Relaxed surfaces of TlPt3As (P4/nmm)

Miller indices refer to the conventional cell with roughly a = 5.7 Å, c = 5.9 Å. A slab's termination, or an adsorbate's site, needn't be the most stable one. Unless it was free, the lattice is the bulk crystal's, which may come from another functional.

A (111) slab (16 As, 48 Pt and 16 Tl atoms), relaxed in r2SCAN+rVV10 with the first 32 atoms held:
80
Lattice="7.8595 0 0 0 14.2277 0 0 0 27.2061" pbc="T T F"
Pt 5.895 2.476 11.521
Pt 1.965 9.59 11.521
As 1.965 2.924 11.818
As 5.895 10.037 11.818
Tl 0 0.601 12.636
Tl 3.93 0.601 12.636
Pt 0 4.158 12.636
Pt 3.93 4.158 12.636
Tl 0 7.715 12.636
Tl 3.93 7.715 12.636
Pt 0 11.272 12.636
Pt 3.93 11.272 12.636
As 5.895 5.393 13.455
As 1.965 12.507 13.455
Pt 1.965 5.841 13.751
Pt 5.895 12.955 13.751
Pt 1.965 3.073 14.274
Pt 5.895 3.073 14.274
Pt 1.965 10.187 14.274
Pt 5.895 10.187 14.274
Pt 1.965 0.305 14.797
Pt 5.895 7.419 14.797
As 5.895 0.753 15.094
As 1.965 7.867 15.094
Pt 0 1.988 15.912
Pt 3.93 1.988 15.912
Tl 0 5.544 15.912
Tl 3.93 5.544 15.912
Pt 0 9.101 15.912
Pt 3.93 9.101 15.912
Tl 0 12.658 15.912
Tl 3.93 12.658 15.912
Tl 2.626 9.197 7.332
Tl 6.682 2.092 7.373
As 5.914 6.479 7.797
As 1.999 13.482 7.837
Pt 1.354 1.566 8.299
Pt 5.134 8.736 8.349
Tl 2.605 4.059 8.559
Tl 6.437 11.155 8.554
Pt 5.464 4.164 8.722
Pt 1.348 11.204 8.74
Pt 0.131 8.757 8.889
Pt 4.14 1.761 8.994
Pt 7.716 6.102 9.363
Pt 3.894 6.451 9.356
Pt 3.843 13.309 9.397
Pt 7.837 13.567 9.357
Pt 0.05 3.462 9.839
Pt 3.814 10.668 9.763
As 1.877 7.616 10.036
As 5.859 0.504 10.065
Pt 2.052 0.816 10.745
Pt 5.984 7.93 10.731
Pt 5.832 5.256 11.08
Pt 1.977 5.381 11.055
Pt 1.915 12.369 11.062
Pt 5.916 12.477 11.054
As 1.966 3.067 16.848
As 5.893 10.181 16.85
Pt 5.891 3.754 16.897
Pt 1.962 10.868 16.898
Pt 1.96 0.735 17.511
Pt 5.889 7.847 17.51
Pt 5.892 1.062 17.718
Pt 1.961 8.176 17.717
Pt 3.953 6.441 18.525
Pt 7.827 6.442 18.529
Pt 0.025 13.554 18.525
Pt 3.899 13.554 18.528
Pt 1.961 4.564 18.719
Pt 5.893 11.678 18.721
As 5.89 5.111 18.955
As 1.962 12.223 18.959
Tl 3.917 2.521 19.326
Tl 7.848 2.542 19.309
Tl 7.849 9.637 19.323
Tl 3.921 9.653 19.321
As 1.962 6.754 19.89
As 5.892 13.868 19.89

A (111) slab (8 As, 24 Pt and 8 Tl atoms), relaxed in r2SCAN+rVV10 with the first 14 atoms held:
40
Lattice="7.8595 0 0 3.9297 7.1138 0 0 0 27.5029" pbc="T T F"
Pt 5.895 3.069 11.591
Pt 1.965 0.301 12.114
Pt 5.895 0.301 12.114
Pt 9.824 4.647 12.636
As 5.895 5.094 12.933
Tl 3.93 2.772 13.751
Tl 7.859 2.772 13.751
Pt 3.93 6.329 13.751
Pt 7.859 6.329 13.751
As 5.895 0.45 14.57
Pt 1.965 0.898 14.867
Pt 5.895 5.244 15.389
Pt 9.824 5.244 15.389
Pt 5.895 2.476 15.912
Tl 2.154 1.531 7.353
As 4.983 5.299 7.616
Pt 10.581 6.047 8.446
Pt 3.839 3.474 8.683
As 5.867 1.408 8.848
Pt 9.135 3.663 9.034
Pt 6.495 3.82 9.007
Pt 5.76 6.698 9.433
Pt 7.785 1.419 10.43
Pt 3.976 1.393 10.489
Tl 8.124 5.726 10.471
Tl 3.807 5.452 10.852
As 1.951 2.646 11.095
As 1.954 2.898 16.407
Tl 3.804 0.083 16.651
Pt 3.976 4.152 17.014
Tl 4.197 6.934 17.034
Pt 7.786 4.124 17.074
Pt 9.69 5.958 18.069
Pt 6.496 1.722 18.496
Pt 1.276 1.886 18.468
As 5.868 4.134 18.654
Pt 3.84 2.064 18.813
Pt 6.648 6.608 19.059
As 4.98 0.239 19.884
Tl 10.027 4.014 20.15

A (101) slab (6 As, 18 Pt and 6 Tl atoms), relaxed in r2SCAN+rVV10 with the first 10 atoms held:
30
Lattice="5.5575 0 0 0 8.1271 0 0 0 25.5522" pbc="T T F"
Tl 0 4.327 11.255
Pt 2.779 5.017 11.902
Pt 1.389 7.44 12.269
Pt 4.168 7.44 12.269
Pt 0 1.736 12.635
Tl 2.779 2.427 13.283
As 0 3.509 14.297
Pt 1.389 5.54 14.296
Pt 4.168 5.54 14.296
As 2.779 7.571 14.295
Tl 0 0.913 7.295
Pt 2.779 0.991 7.993
Tl 2.779 6.26 8.102
Pt 1.342 3.362 8.249
Pt 4.215 3.362 8.249
Pt 0 5.587 8.707
As 2.779 3.373 10.155
As 0 7.412 10.195
Pt 1.446 1.259 10.358
Pt 4.111 1.259 10.358
Tl 0 0.475 15.303
Pt 2.779 1.354 15.707
Pt 1.406 3.618 16.357
Pt 4.152 3.618 16.357
Pt 0 5.997 16.784
Tl 2.779 5.903 17.324
Pt 1.392 0.194 17.834
Pt 4.165 0.194 17.834
As 2.779 2.245 18.096
As 0 6.874 19.116

A (201) slab (10 As, 30 Pt and 10 Tl atoms), relaxed in r2SCAN+rVV10:
50
Lattice="5.5575 0 0 0 13.0974 0 0 0 25.7239" pbc="T T F"
Tl 2.779 11.323 6.903
As 2.779 4.249 7.069
Pt 0 11.309 7.491
Tl 0 6.447 7.629
Pt 1.316 8.979 7.915
Pt 4.242 8.979 7.915
As 0 0.546 8.123
Pt 1.464 2.509 8.099
Pt 4.094 2.509 8.099
Pt 2.779 6.363 8.315
As 2.779 9.482 9.71
Tl 2.779 4.297 10.191
Pt 1.343 0.855 10.29
Pt 4.214 0.855 10.29
Pt 0 3.322 10.266
Tl 0 11.186 10.321
Pt 1.417 7.589 10.469
Pt 4.14 7.589 10.469
As 0 5.619 10.94
Pt 2.779 11.548 10.87
As 2.779 1.637 12.104
Pt 0 8.672 12.76
Tl 2.779 9.567 12.785
Tl 0 3.004 12.939
Pt 1.389 6.286 12.862
Pt 4.168 6.286 12.862
Pt 1.389 12.834 12.862
Pt 4.168 12.834 12.862
Pt 2.779 3.9 12.964
As 0 10.935 13.62
As 2.779 6.952 14.784
Pt 0 1.024 14.854
Pt 1.362 4.982 15.254
Pt 4.196 4.982 15.254
Tl 2.779 1.385 15.403
Pt 1.435 11.717 15.434
Pt 4.122 11.717 15.434
Tl 0 8.275 15.533
Pt 2.779 9.25 15.458
As 0 3.09 16.014
Pt 0 6.208 17.409
Pt 1.315 10.063 17.625
Pt 4.243 10.063 17.625
As 2.779 12.025 17.601
Pt 1.463 3.593 17.809
Pt 4.094 3.593 17.809
Tl 2.779 6.125 18.095
Pt 2.779 1.263 18.233
As 0 8.322 18.654
Tl 0 1.248 18.821

A (001) slab (6 As, 18 Pt and 6 Tl atoms), relaxed in r2SCAN+rVV10 with the first 14 atoms held:
30
Lattice="5.5575 0 0 0 5.5575 0 0 0 31.6524" pbc="T T F"
As 0 2.779 12.593
Pt 2.779 0 13.13
Tl 0 0 14.076
Tl 2.779 2.779 14.076
Pt 0 2.779 15.023
As 2.779 0 15.56
Pt 1.389 1.389 17.041
Pt 4.168 1.389 17.041
Pt 1.389 4.168 17.041
Pt 4.168 4.168 17.041
As 0 2.779 18.522
Pt 2.779 0 19.06
Tl 0 0 20.006
Tl 2.779 2.779 20.006
Pt 2.779 0 7.398
Tl 0 0 7.968
Tl 2.779 2.779 7.968
Pt 0 2.779 9.091
As 2.779 0 9.72
Pt 1.383 1.402 11.097
Pt 4.181 1.396 11.097
Pt 1.377 4.162 11.097
Pt 4.175 4.155 11.097
Pt 0 2.779 20.841
As 2.779 0 21.641
Pt 4.671 0.962 22.786
Pt 1.816 1.892 22.786
Pt 3.741 3.666 22.786
Pt 0.887 4.595 22.786
As 0 2.779 24.18
